Relaxed point defects in Sn2Nb2O7 (C2/m)

Each is one defect in a periodic cell, named by the atoms that it adds and removes. Nearby atoms may have rearranged, and its site needn't be the most stable one. Unless it was free, the lattice is the bulk crystal's, which may come from another functional.

One interstitial Sn atom (Nb16O56Sn17, charge +3, atomic moments summing to 0.9 μB), loosely relaxed in r2SCAN:
89
Lattice="-0.8182 0 10.8365 7.6334 7.2119 5.4698 -7.6334 7.2119 -5.4698" pbc="T T T"
O -5.405 6.013 -3.723
O -5.141 8.686 -3.678
O -3.751 10.771 -2.562
Nb -5.869 7.422 -2.438
O -2.648 5.459 -1.756
O -4.692 7.374 -0.902
Sn -4.116 5.556 0.142
Sn -3.823 9.009 0.185
O 0.833 3.45 1.039
O 0.989 11.001 1.1
O -3.051 7.239 1.249
O -1.702 2.162 1.612
O -5.786 5.955 1.627
O 2.042 8.141 1.584
O -1.579 12.632 1.622
O -5.482 8.759 1.658
Sn 0.176 9.142 1.717
O -1.513 4.912 1.855
O -1.771 9.845 1.865
Nb 1.96 3.433 2.612
Nb -6.279 7.413 2.707
Nb 2.025 11.38 2.723
Nb -2.325 3.498 2.826
Nb 1.779 6.686 2.78
O -0.168 7.228 2.753
Nb -2.341 11.363 2.828
O -0.168 0.192 2.868
Nb -2.15 6.817 2.868
O 0.969 9.917 3.464
O 1.261 4.854 3.78
O -3.073 5.431 3.764
O 1.319 2.184 3.904
O 5.33 8.631 3.862
O -2.518 8.182 4.05
O 1.482 12.593 4.08
O 2.805 7.144 4.32
O -5.298 7.197 4.335
O -1.242 3.533 4.422
O -1.384 11.035 4.439
Sn -4.642 5.389 5.329
Sn -0.312 5.226 5.413
Sn 3.78 5.529 5.438
Sn -4.272 8.878 5.413
Sn 3.491 8.957 5.351
Sn -0.559 9.241 5.367
Sn -0.44 1.857 5.467
Sn -0.404 12.747 5.497
O -3.6 7.104 6.448
O 0.44 3.56 6.481
O 4.346 7.334 6.495
O 0.349 10.957 6.5
O 1.845 8.54 6.863
O -2.242 9.702 6.859
O -2.124 12.526 6.93
O -2.161 2.154 6.986
O 1.821 5.726 6.959
O -1.896 4.872 7.206
O 3.361 10.66 7.948
Nb -2.611 6.711 7.996
Nb 1.348 7.177 8.024
Nb 5.54 7.427 8.028
Nb 1.458 10.799 8.04
Nb -2.702 11.086 8.002
O -0.604 0.051 8.132
Nb 1.458 3.613 8.123
Nb -2.733 3.464 8.227
O -0.632 7.223 8.196
O 3.399 3.79 8.282
O 0.8 9.305 9.036
O 0.796 2.185 9.171
O -2.882 8.195 9.189
O 0.825 4.934 9.273
O 4.907 6.064 9.253
O 4.838 8.708 9.286
O 1.067 12.054 9.349
O -1.594 10.774 9.551
O 2.369 7.187 9.658
O -1.671 3.517 9.839
Sn -1.021 8.749 9.856
Sn -0.736 12.545 10.724
Sn -0.817 1.774 10.81
Sn 3.265 5.52 10.764
Sn 3.076 8.905 10.823
Sn -0.764 5.174 10.86
O 3.864 7.269 11.959
O 1.627 5.386 12.434
Nb 5.073 7.291 13.478
O 2.951 10.609 13.463
O 4.517 5.88 14.652

O in place of one Nb atom (Nb15O57Sn16, charge +1), loosely relaxed in r2SCAN:
88
Lattice="-0.8182 0 10.8365 7.6334 7.2119 5.4698 -7.6334 7.2119 -5.4698" pbc="T T T"
O -5.146 6.822 -3.531
O -2.327 6.231 -1.591
O -2.782 8.977 -1.414
O -5.13 6.9 -0.98
Sn -4.421 8.534 -0.26
Sn -4.018 5.399 -0.209
Sn -0.067 9.186 -0.002
Sn 0.105 12.604 0.18
Sn 0.03 1.41 0.64
O -3.228 7.305 1.004
O 0.8 10.783 1.132
O 0.822 3.376 1.377
O -5.592 8.69 1.438
O -1.98 2.39 1.52
O -5.679 5.887 1.564
O 2.18 8.524 1.63
O -1.723 12.161 1.619
O -1.784 5.173 1.729
O 2.18 5.773 1.712
O -1.648 9.352 1.674
O -0.474 0.308 2.482
O -8.134 7.287 2.578
Nb -2.2 7.275 2.614
O -4.194 10.834 2.634
Nb -6.226 7.237 2.7
O -0.306 7.232 2.726
Nb 1.864 10.482 2.73
Nb -2.248 10.791 2.74
Nb -2.342 3.726 2.754
Nb 1.933 3.953 2.815
O -4.301 3.742 2.922
Nb 1.641 7.198 2.885
O 3.758 10.657 2.878
O -2.805 8.572 3.819
O 1.115 5.261 3.947
O 5.429 5.949 3.914
O 1.202 9.127 3.91
O 1.409 11.822 3.884
O -2.705 5.788 3.962
O 1.999 2.618 4.182
O -1.068 3.578 4.223
O -5.018 7.146 4.234
O -1.183 10.813 4.345
O 2.891 7.157 4.357
Sn -0.105 12.59 5.213
Sn -0.361 1.833 5.308
Sn -4.585 9.031 5.299
Sn -0.478 5.278 5.463
Sn 3.703 5.492 5.488
Sn -3.997 5.808 5.505
Sn 3.599 8.921 5.478
Sn -0.443 9.146 5.545
O -5.818 5.61 6.453
O -6.249 7.997 6.534
O 0.48 10.873 6.492
O 0.263 3.537 6.565
O -2.791 4.571 6.572
O 4.36 7.196 6.566
O -3.37 7.416 6.552
O -1.97 1.896 6.841
O 1.886 5.682 7.004
O 1.803 8.475 7.045
O -2.054 12.385 7.062
O -2.01 9.607 7.448
Nb -2.764 3.216 7.984
Nb 1.492 3.537 8.062
Nb 1.272 7.076 8.108
O -0.677 7.214 8.22
Nb 5.353 7.269 8.241
Nb 1.404 11.005 8.195
Nb -2.594 7.673 8.307
Nb -2.702 11.137 8.295
O 1.184 2.081 9.213
O 0.78 12.446 9.219
O -1.656 3.752 9.348
O 0.919 4.877 9.261
O 0.877 9.651 9.325
O 4.917 5.805 9.351
O 4.808 8.691 9.357
O 2.354 7.206 9.709
O -1.649 10.984 9.926
Sn -0.779 5.124 10.736
Sn 3.268 5.463 10.798
Sn 3.122 8.91 10.792
O 3.92 7.179 11.918
O 3.033 3.894 13.38
Nb 5.172 7.192 13.402
O 4.45 8.621 14.481

O in place of one Nb atom (Nb15O57Sn16, charge -3), loosely relaxed in r2SCAN:
88
Lattice="-0.8182 0 10.8365 7.6334 7.2119 5.4698 -7.6334 7.2119 -5.4698" pbc="T T T"
O -5.419 7.155 -3.399
O -2.325 5.786 -1.617
O -2.32 8.578 -1.632
O -4.941 7.213 -0.837
Sn -4.145 5.548 -0.102
Sn -4.132 8.873 -0.109
Sn -0.06 5.241 -0.015
Sn -0.069 9.162 -0.026
Sn 0.128 12.69 0.216
Sn 0.111 1.691 0.254
O 0.827 3.553 1.146
O 0.795 10.841 1.131
O -3.244 7.21 1.242
O -1.885 12.126 1.538
O -1.856 2.282 1.573
O -5.841 5.803 1.564
O -5.838 8.621 1.568
O -1.645 5.002 1.655
O 2.301 5.838 1.651
O -1.654 9.405 1.671
O -0.242 7.225 2.633
Nb -2.298 3.647 2.747
Nb 1.907 3.894 2.719
Nb -6.291 7.21 2.715
Nb 1.897 10.564 2.708
Nb -2.311 10.784 2.742
O -4.266 3.71 2.752
O -8.23 7.213 2.782
Nb -2.166 7.241 2.763
Nb 1.682 7.223 2.821
O -4.276 10.728 2.752
O 1.167 5.246 3.813
O 5.257 5.855 3.801
O 5.243 8.58 3.802
O 1.199 9.205 3.817
O 1.514 2.559 3.934
O -2.589 5.799 3.92
O -2.644 8.665 3.922
O 1.498 11.893 3.921
O -5.024 7.2 4.166
O -1.126 3.58 4.298
O -1.128 10.858 4.286
O 2.82 7.221 4.369
Sn -0.139 1.849 5.242
Sn -0.154 12.593 5.237
Sn -4.395 5.477 5.41
Sn 3.674 5.499 5.446
Sn -4.433 8.922 5.432
Sn 3.655 8.938 5.444
Sn -0.517 5.301 5.482
Sn -0.531 9.144 5.483
O 0.393 3.581 6.532
O -3.563 7.201 6.458
O 4.42 7.22 6.458
O 0.392 10.852 6.52
O -6.244 5.955 6.602
O -6.28 8.333 6.592
O -2.01 2.039 7.039
O -2.185 4.81 6.979
O -2.179 9.631 6.971
O -2.01 12.402 7.023
O 1.932 5.845 7.085
O 1.933 8.62 7.089
O 7.14 7.216 8.044
Nb -2.66 3.411 8.137
Nb -2.61 7.179 8.145
O -0.652 7.205 8.137
Nb 1.318 7.225 8.136
Nb -2.655 11.029 8.12
Nb 1.419 3.49 8.175
Nb 5.359 7.225 8.19
Nb 1.426 10.915 8.159
O 0.903 2.11 9.343
O 0.888 4.895 9.272
O 4.834 5.76 9.303
O 4.83 8.674 9.32
O 0.871 9.52 9.263
O 0.888 12.291 9.323
O -1.612 3.541 9.726
O -1.626 10.874 9.723
O 2.367 7.216 9.762
Sn 3.238 5.492 10.812
Sn 3.231 8.939 10.822
O 3.994 7.218 11.909
O 1.459 8.589 12.462
O 3.02 3.699 13.514
Nb 5.106 7.223 13.502
O 3.011 10.719 13.52

O in place of one Nb atom (Nb15O57Sn16, charge +2, atomic moments summing to 0.9 μB), loosely relaxed in r2SCAN:
88
Lattice="-0.8182 0 10.8365 7.6334 7.2119 5.4698 -7.6334 7.2119 -5.4698" pbc="T T T"
O -5.209 6.816 -3.495
O -2.282 6.242 -1.517
O -2.798 8.998 -1.395
O -5.134 6.885 -0.943
Sn -3.977 5.424 -0.178
Sn -4.429 8.538 -0.249
Sn 0.044 12.607 0.167
Sn 0.075 1.343 0.83
O -3.223 7.332 1.027
O 0.814 10.843 1.09
O -1.807 2.421 1.448
O 0.865 3.269 1.364
O -5.613 8.722 1.437
O 2.04 8.53 1.562
O 2.142 5.759 1.68
O -5.656 5.925 1.663
O -1.578 9.354 1.692
O -1.669 12.205 1.65
O -1.792 5.211 1.767
O -0.472 0.309 2.571
Nb -2.208 7.294 2.642
O -4.16 10.812 2.619
Nb -2.325 3.703 2.705
Nb 1.862 10.502 2.707
Nb -2.212 10.775 2.746
Nb 1.936 3.931 2.806
O -0.312 7.245 2.823
Nb -6.247 7.29 2.761
O -4.283 3.767 2.887
Nb 1.633 7.188 2.855
O 3.748 10.656 2.871
O -2.849 8.628 3.802
O 1.368 11.853 3.817
O 1.098 5.227 3.919
O 1.292 9.14 3.944
O -2.7 5.832 4.004
O 1.993 2.604 4.183
O -1.106 3.558 4.205
O 2.906 7.116 4.316
O -5.033 7.18 4.295
O -1.157 10.813 4.344
Sn -0.092 12.598 5.196
Sn -0.352 1.819 5.302
Sn -4.56 9.078 5.272
Sn -0.498 5.264 5.426
Sn 3.726 5.462 5.459
Sn -3.996 5.848 5.539
Sn 3.524 8.873 5.459
Sn -0.358 9.142 5.58
O -5.83 5.621 6.452
O 0.545 10.896 6.504
O 0.236 3.513 6.553
O -2.821 4.576 6.566
O 4.364 7.163 6.562
O -3.381 7.437 6.62
O -6.256 8.013 6.622
O -2.02 1.881 6.776
O 1.701 8.32 6.929
O 1.943 5.558 6.977
O -2.081 12.386 7.05
O -1.947 9.612 7.532
Nb -2.778 3.188 7.949
O -0.516 0.133 8.025
Nb 1.522 3.532 7.998
Nb 1.256 6.954 8.072
O -0.677 7.156 8.233
Nb 5.324 7.189 8.242
Nb 1.42 11.133 8.215
Nb -2.581 7.691 8.35
Nb -2.697 11.148 8.307
O 1.223 2.11 9.241
O 0.892 4.876 9.198
O 4.731 8.675 9.229
O -1.647 3.701 9.3
O 0.932 9.732 9.299
O 0.713 12.537 9.283
O 4.903 5.776 9.395
O 2.319 7.194 9.667
O -1.647 11.012 9.951
Sn -0.805 5.104 10.636
Sn 3.1 8.907 10.725
Sn 3.204 5.465 10.817
Sn -0.812 9.205 10.812
O 3.866 7.17 11.917
O 3.033 3.912 13.389
Nb 5.153 7.195 13.376
O 4.438 8.608 14.461
O 4.693 5.958 14.784

O in place of one Nb atom (Nb15O57Sn16, charge -2, atomic moments summing to 0.9 μB), loosely relaxed in r2SCAN:
88
Lattice="-0.8182 0 10.8365 7.6334 7.2119 5.4698 -7.6334 7.2119 -5.4698" pbc="T T T"
O -5.41 7.124 -3.432
O -2.297 5.755 -1.606
O -2.283 8.563 -1.628
O -4.902 7.203 -0.864
Sn -4.147 5.534 -0.093
Sn -4.135 8.872 -0.108
Sn -0.045 5.255 0.003
Sn -0.062 9.139 -0.02
Sn 0.039 12.617 0.128
Sn 0.051 1.753 0.175
O 0.787 10.842 1.133
O 0.824 3.545 1.156
O -3.257 7.198 1.264
O -1.863 2.298 1.548
O -1.875 12.091 1.498
O -5.844 5.798 1.552
O -5.843 8.611 1.557
O -1.655 5.032 1.708
O -1.663 9.358 1.712
O -0.249 7.218 2.624
Nb 1.9 3.898 2.73
Nb -6.289 7.203 2.712
Nb 1.885 10.557 2.71
Nb -2.311 10.783 2.731
Nb -2.3 3.635 2.757
O -4.264 3.731 2.772
O -8.234 7.214 2.781
Nb -2.164 7.232 2.763
Nb 1.683 7.221 2.809
O -4.272 10.719 2.756
O 1.155 5.256 3.81
O 5.293 5.863 3.832
O 5.279 8.591 3.829
O 1.178 9.195 3.807
O 1.504 11.889 3.93
O 1.53 2.562 3.952
O -2.617 5.809 3.984
O -2.665 8.64 3.965
O -5.019 7.19 4.157
O -1.12 3.586 4.301
O 2.839 7.225 4.34
O -1.137 10.859 4.279
Sn -0.157 12.597 5.231
Sn -0.14 1.853 5.256
Sn -4.311 5.492 5.376
Sn 3.674 5.507 5.447
Sn -4.368 8.918 5.409
Sn 3.662 8.943 5.436
Sn -0.503 5.302 5.487
Sn -0.527 9.149 5.476
O -3.56 7.201 6.469
O 4.429 7.224 6.453
O 0.365 10.855 6.532
O 0.383 3.587 6.553
O -6.212 5.952 6.611
O -6.259 8.287 6.6
O -2.254 4.807 6.935
O -2.237 9.652 6.928
O -2.024 2.051 7.043
O -2.039 12.417 7.018
O 1.931 5.867 7.096
O 1.938 8.652 7.092
Nb -2.672 3.419 8.142
O -0.643 7.199 8.141
O 7.138 7.228 8.08
Nb 1.328 7.253 8.139
Nb -2.667 11.036 8.109
Nb 1.421 3.493 8.187
Nb -2.594 7.155 8.156
Nb 5.359 7.255 8.193
Nb 1.427 10.906 8.153
O 0.905 2.1 9.342
O 0.904 4.888 9.296
O 4.825 5.766 9.267
O 4.818 8.712 9.314
O 0.878 9.517 9.275
O 0.884 12.284 9.315
O -1.589 3.54 9.729
O -1.617 10.87 9.722
O 2.375 7.23 9.773
Sn 3.247 5.502 10.804
Sn 3.218 8.952 10.83
O 3.985 7.235 11.911
O 1.459 8.593 12.449
O 1.479 5.834 12.476
O 3.017 3.718 13.528
Nb 5.108 7.231 13.503
O 3.005 10.696 13.534

Nb in place of one O atom (Nb17O55Sn16, charge +1), loosely relaxed in r2SCAN:
88
Lattice="-0.8182 0 10.8365 7.6334 7.2119 5.4698 -7.6334 7.2119 -5.4698" pbc="T T T"
O -6.113 5.986 -3.596
Nb -6.032 7.618 -2.711
O -2.313 8.502 -1.584
O -4.944 7.259 -1.153
Sn -4.23 5.42 -0.139
Sn -3.948 8.873 -0.052
O 0.833 3.724 0.997
O -3.36 7.118 1.055
O -1.925 11.878 1.235
O -1.694 9.031 1.415
O 0.642 10.696 1.374
O -5.906 5.964 1.469
O -5.697 8.766 1.593
O -1.692 5.066 1.658
O 2.332 8.537 1.736
O -1.531 2.322 1.759
Nb -2.145 7.112 2.545
Nb -2.309 10.438 2.548
Nb 1.889 3.725 2.609
O -4.242 3.662 2.654
O -0.199 7.131 2.715
Nb -6.292 7.37 2.663
Nb -0.21 12.232 2.696
O 3.83 3.636 2.764
Nb -2.298 3.724 2.812
Nb 1.749 7.116 2.866
Nb 1.888 10.467 2.872
O 1.15 2.311 3.667
O -2.742 8.534 3.677
O 1.272 5.063 3.758
O -2.797 5.8 3.83
O 5.253 8.811 3.817
O 1.306 9.051 4.007
O -1.058 10.702 4.035
O 1.484 11.892 4.197
O -5.242 7.241 4.267
O -1.241 3.714 4.421
O 2.948 7.127 4.367
Sn -4.372 5.519 5.312
Sn -4.393 8.962 5.336
Sn -0.446 9.047 5.406
Sn -0.482 1.976 5.486
Sn -0.398 5.397 5.484
Sn 3.832 5.423 5.549
Sn 3.524 8.881 5.481
Sn -0.257 12.648 5.673
O -3.741 7.208 6.496
O 0.375 3.673 6.553
O 4.544 7.262 6.569
O 0.339 10.746 6.568
O -2.167 5.034 6.905
O -6.128 8.81 6.869
O -2.107 2.272 6.996
O 1.887 8.491 6.996
O -2.185 9.295 7
O -2.152 12.103 7.011
O 1.987 5.753 7.13
O -4.652 3.698 7.992
O -0.613 0.118 8.105
Nb -2.738 3.692 8.126
Nb 1.501 3.683 8.14
O -0.609 7.142 8.125
Nb -2.577 7.169 8.056
Nb 5.63 7.624 8.123
Nb -2.676 10.716 8.094
Nb 1.357 7.154 8.194
Nb 1.442 10.765 8.156
O 3.414 3.663 8.273
O 5.71 6.008 9.033
O -3.18 5.767 9.138
O 0.875 12.161 9.213
O 0.904 2.27 9.287
O 0.924 5.035 9.339
O 0.984 9.348 9.264
O 4.872 8.814 9.358
O -1.601 3.68 9.705
O -1.578 10.759 9.688
O 2.49 7.214 9.775
Sn -0.989 12.671 10.564
Sn -0.733 1.982 10.775
Sn -0.836 5.402 10.768
Sn -0.771 9.06 10.836
Sn 3.142 8.968 10.904
Sn 3.176 5.523 10.953
O 4.033 7.252 11.979
O 1.606 5.795 12.445
Nb 5.065 7.428 13.585
O 4.706 6.017 14.785

Nb in place of one O atom (Nb17O55Sn16, charge +3), loosely relaxed in r2SCAN:
88
Lattice="-0.8182 0 10.8365 7.6334 7.2119 5.4698 -7.6334 7.2119 -5.4698" pbc="T T T"
Nb -5.953 7.024 -2.641
O -4.75 7.17 -1.087
Sn -4.051 8.934 -0.104
Sn -0.034 5.329 -0.011
Sn -4 5.523 -0.001
O 0.953 10.868 0.992
O -3.328 7.328 1.113
O -2.04 2.584 1.316
O 0.45 3.639 1.363
O -5.871 8.608 1.441
O -1.726 5.406 1.499
O -5.739 5.793 1.501
O -1.678 9.345 1.667
O -1.679 12.131 1.786
O 2.094 5.762 1.935
Nb -0.482 2.114 2.644
Nb -6.279 7.192 2.616
Nb -2.12 7.312 2.623
Nb 1.986 10.643 2.592
Nb 1.921 3.809 2.68
Nb -2.371 4.036 2.658
O -4.257 10.636 2.734
O 1.704 1.809 2.848
O -4.293 3.684 2.823
O -0.187 7.264 2.809
Nb 1.743 7.406 2.823
Nb -2.301 10.674 2.829
O 1.533 12.279 3.433
O -2.681 5.912 3.806
O 1.303 9.382 3.767
O -2.691 8.663 3.916
O 5.562 8.346 4.01
O -1.069 3.657 4.115
O -5.058 7.246 4.093
O 1.558 4.451 4.345
O 2.753 7.126 4.393
O -1.15 10.758 4.378
Sn -4.415 5.576 5.331
Sn -4.31 8.906 5.326
Sn -0.308 5.33 5.39
Sn 3.55 5.387 5.47
Sn -0.422 9.049 5.508
Sn -0.502 12.464 5.526
Sn 3.749 8.955 5.563
Sn -0.461 1.839 5.676
O -3.511 7.248 6.41
O 0.401 10.8 6.544
O -6.087 6.628 6.582
O 4.397 7.169 6.628
O 0.217 3.632 6.664
O -2.09 5.072 6.811
O -2.132 9.474 6.906
O -2.159 2.217 6.973
O -2.048 12.217 6.986
O 1.899 5.758 7.053
O 1.995 8.61 7.104
O -4.534 3.607 7.988
Nb -2.616 3.755 7.991
O 7.35 7.166 7.99
O -4.571 10.75 8.013
O -0.623 14.39 7.992
O -0.562 7.243 8.124
Nb 1.396 7.2 8.127
Nb -2.509 7.26 8.057
Nb 1.429 3.517 8.167
Nb 5.415 6.791 8.176
Nb -2.688 10.785 8.152
Nb 1.434 10.877 8.18
O -3.047 5.815 9.113
O 0.764 2.071 9.19
O 5.388 8.426 9.175
O -3.083 8.644 9.18
O 0.831 12.329 9.236
O 0.932 9.493 9.326
O 1.016 4.87 9.356
O 4.708 5.566 9.423
O -1.593 3.616 9.637
O -1.575 10.784 9.749
O 2.447 7.188 9.752
Sn -1.009 1.755 10.476
Sn 3.278 8.902 10.826
Sn -0.721 9.094 10.774
Sn -0.8 12.532 10.776
Sn 3.098 5.425 10.872
O 3.939 7.167 11.987
O 1.622 8.674 12.42
Nb 5.064 7.005 13.536
O 4.452 5.608 14.608

Nb in place of one O atom (Nb17O55Sn16, charge +5), loosely relaxed in r2SCAN:
88
Lattice="-0.8182 0 10.8365 7.6334 7.2119 5.4698 -7.6334 7.2119 -5.4698" pbc="T T T"
Nb -5.952 7.207 -2.946
O -2.334 8.568 -1.663
O -2.303 5.855 -1.631
Nb -6.482 7.199 -0.227
Sn -0.218 12.559 0.023
Sn -0.189 1.897 0.058
Sn -3.542 5.312 0.074
Sn -3.546 9.11 0.085
O -3.035 7.209 1.007
O -5.806 6.012 1.23
O -5.812 8.393 1.231
O 0.714 3.537 1.293
O 0.704 10.898 1.284
O -1.842 4.795 1.402
O -1.836 9.642 1.395
O -1.788 2.056 1.633
O 2.258 5.786 1.636
O 2.25 8.667 1.614
O -1.794 12.385 1.617
Nb -2.297 3.531 2.717
Nb -2.093 7.199 2.714
O -0.137 7.212 2.702
Nb 1.795 7.229 2.683
Nb -2.291 10.907 2.707
Nb 1.924 3.273 2.777
Nb -6.4 7.21 2.796
Nb 1.914 11.14 2.763
O -2.623 5.747 3.711
O -2.634 8.653 3.692
O 1.435 1.736 3.868
O 5.288 8.699 3.946
O 1.394 12.664 3.851
O 1.53 4.585 4.035
O 5.359 5.89 3.997
O 1.536 9.817 4.023
O -5.095 7.204 4.21
O -1.144 3.591 4.289
O -1.153 10.818 4.288
O 2.746 7.222 4.373
Sn -0.226 5.306 5.371
Sn -4.392 5.47 5.359
Sn 3.533 5.451 5.411
Sn -4.39 8.927 5.354
Sn 3.504 8.996 5.432
Sn -0.228 9.097 5.362
Sn -0.834 1.965 5.52
Sn -0.85 12.438 5.531
O -3.554 7.195 6.427
O 0.264 3.538 6.549
O 0.259 10.866 6.541
O -6.006 5.772 6.871
O 4.088 7.217 6.853
O -6.026 8.654 6.858
O -2.223 2.283 6.982
O -2.018 5.11 7.049
O 1.757 5.703 7.008
O 1.725 8.7 7.021
O -2.263 12.076 6.96
O -1.97 9.243 7.056
Nb -2.464 7.199 8.006
O 7.41 7.22 8.013
Nb 1.456 3.582 8.071
O 3.424 3.622 8.061
O -4.592 3.716 8.091
Nb 1.397 7.194 8.093
Nb -2.661 10.602 8.128
O -4.59 10.731 8.11
Nb 1.448 10.842 8.067
O 3.416 10.791 8.077
Nb -2.665 3.759 8.152
O -0.515 7.178 8.247
Nb 5.426 7.214 8.19
O 1.025 1.98 8.973
O 0.997 12.448 8.953
O 0.944 4.773 9.374
O 0.946 9.665 9.384
O 5.1 5.818 9.483
O 5.093 8.597 9.493
O 2.388 7.211 9.736
O -1.638 10.798 9.744
O -1.61 3.645 9.762
Sn -0.642 5.303 10.912
Sn 3.136 5.468 10.945
Sn 3.124 8.956 10.915
Sn -0.649 9.138 10.913
O 3.889 7.214 12.087
O 6.915 7.231 13.598
Nb 4.97 7.281 13.686

Nb in place of one O atom (Nb17O55Sn16, charge -1), loosely relaxed in r2SCAN:
88
Lattice="-0.8182 0 10.8365 7.6334 7.2119 5.4698 -7.6334 7.2119 -5.4698" pbc="T T T"
O -5.954 5.659 -3.443
Nb -6.264 7.483 -2.738
O -2.372 8.458 -1.672
O -5.092 7.241 -1.117
Sn -4.057 8.864 -0.163
Sn -4.38 5.462 -0.136
Sn -0.015 9.016 0.062
O 0.86 3.687 1.038
O -3.405 7.142 1.048
O 0.557 10.709 1.293
O -2.005 11.852 1.314
O -5.976 6.06 1.444
O -1.774 9.049 1.439
O -1.796 2.443 1.628
O -5.619 8.901 1.606
O -1.683 5.142 1.677
Nb -2.169 7.142 2.518
Nb -6.289 7.491 2.608
Nb -2.402 10.421 2.611
Nb 1.911 3.911 2.656
O -0.199 7.231 2.698
Nb -0.259 12.275 2.7
Nb -2.297 3.779 2.83
Nb 1.887 10.653 2.771
Nb 1.772 7.29 2.862
O 1.423 2.342 3.511
O -2.808 8.523 3.691
O 1.29 5.22 3.818
O -2.818 5.803 3.822
O 5.188 8.982 3.8
O 1.322 9.176 3.902
O -1.154 10.72 4.068
O -5.259 7.183 4.191
O 2.983 7.251 4.34
O 1.335 11.858 4.302
O -1.096 3.774 4.362
Sn -4.409 5.471 5.279
Sn -0.39 9.05 5.327
Sn -0.59 1.957 5.411
Sn -4.606 8.871 5.398
Sn -0.382 5.442 5.5
Sn 3.927 5.515 5.543
Sn 3.663 8.952 5.534
Sn -0.334 12.602 5.745
O -3.819 7.156 6.492
O 4.681 7.292 6.5
O -6.5 8.322 6.482
O 0.336 3.747 6.61
O 0.342 10.694 6.608
O -2.19 5.082 6.859
O -2.139 2.319 6.956
O -2.082 9.121 6.989
O -2.183 11.921 7.047
O 2.03 5.754 7.142
O 1.925 8.487 7.075
O -4.626 3.816 8.013
Nb -2.554 7.111 7.977
O -4.611 10.802 8.039
O -0.602 0.169 8.064
O -0.581 7.042 8.126
Nb 5.894 7.604 8.056
Nb -2.686 10.508 8.093
Nb 1.464 3.713 8.16
Nb -2.728 3.765 8.164
Nb 1.452 10.528 8.177
O 3.39 10.792 8.212
Nb 1.392 7.117 8.259
O 3.375 3.703 8.366
O 5.666 6.055 9.11
O -3.122 5.761 9.156
O 0.923 11.929 9.238
O 0.919 2.255 9.313
O 0.886 9.149 9.305
O 0.98 5.073 9.397
O 5.24 8.804 9.495
O -1.522 3.727 9.665
O -1.655 10.71 9.716
O 2.629 7.193 9.769
Sn -0.866 12.586 10.558
Sn -0.815 5.388 10.796
Sn -0.696 1.894 10.863
Sn 3.32 8.939 10.88
Sn 3.242 5.511 11
O 4.105 7.24 12.028
O 1.616 5.898 12.459
O 1.564 8.659 12.51
Nb 5.095 7.568 13.644
O 4.788 6.168 14.829

Nb in place of one O atom (Nb17O55Sn16, charge -3), loosely relaxed in r2SCAN:
88
Lattice="-0.8182 0 10.8365 7.6334 7.2119 5.4698 -7.6334 7.2119 -5.4698" pbc="T T T"
O -6.022 5.671 -3.398
O -3.849 3.87 -2.754
Nb -6.366 7.476 -2.691
O -2.401 8.517 -1.715
O -2.381 5.859 -1.649
O -5.089 7.255 -1.085
Sn -4.293 5.513 -0.155
Sn -4.052 8.907 -0.204
Sn 0.007 9.024 0.069
Sn -0.013 1.746 0.258
O -3.398 7.19 1.03
O 0.781 3.686 1.101
O -1.903 11.892 1.198
O 0.532 10.697 1.349
O -1.762 9.075 1.399
O -5.999 6.136 1.483
O -1.668 5.213 1.61
O -5.546 8.977 1.593
O 2.316 5.894 1.692
O 2.353 8.702 1.747
O -1.795 2.37 1.806
Nb -2.18 7.231 2.51
Nb -6.302 7.611 2.618
Nb -2.379 10.487 2.555
Nb 1.904 3.969 2.655
O -0.211 7.291 2.737
Nb -2.283 3.902 2.772
Nb 1.767 7.288 2.85
Nb 1.869 10.662 2.823
Nb -0.322 12.228 2.791
O 1.471 2.363 3.551
O -2.859 8.57 3.648
O -2.845 5.835 3.778
O 5.123 8.948 3.83
O 1.249 5.174 3.911
O 1.379 9.227 4.018
O -1.133 10.63 4.083
O -5.31 7.195 4.208
O -1.144 3.715 4.302
O 2.966 7.233 4.361
O 1.362 11.884 4.369
Sn -0.387 1.719 5.096
Sn -4.429 5.49 5.266
Sn -4.738 8.896 5.436
Sn -0.366 9.036 5.352
Sn -0.406 5.383 5.499
Sn 3.886 5.53 5.529
Sn 3.617 8.936 5.55
Sn -0.179 12.628 5.786
O -3.867 7.175 6.483
O 4.657 7.275 6.494
O -6.58 8.356 6.498
O 0.322 3.78 6.645
O 0.362 10.706 6.648
O -2.254 5.114 6.888
O -2.211 11.866 6.924
O -2.271 2.309 6.982
O 1.886 8.492 7.044
O -2.094 9.109 6.971
O 2.018 5.802 7.066
Nb -2.571 7.123 7.958
O -0.601 0.207 8.111
Nb 1.482 3.708 8.122
O -0.605 7.043 8.139
Nb 5.909 7.517 8.08
Nb -2.698 10.51 8.064
Nb -2.755 3.744 8.158
Nb 1.48 10.479 8.211
O 3.412 3.826 8.316
Nb 1.403 7.103 8.267
O 3.411 10.764 8.252
O 5.436 5.825 9.087
O 0.971 2.275 9.282
O 0.983 5.11 9.34
O 0.915 9.074 9.318
O 0.952 11.847 9.294
O -1.575 3.782 9.637
O 2.776 7.173 9.635
O 5.324 8.513 9.7
O -1.619 10.704 9.662
Sn 3.785 5.47 10.618
Sn -0.959 12.574 10.594
Sn -0.725 5.375 10.744
Sn 3.518 8.905 10.849
O 4.157 7.18 12.003
O 3.015 3.62 13.492
Nb 5.096 7.598 13.636
O 4.806 6.142 14.781
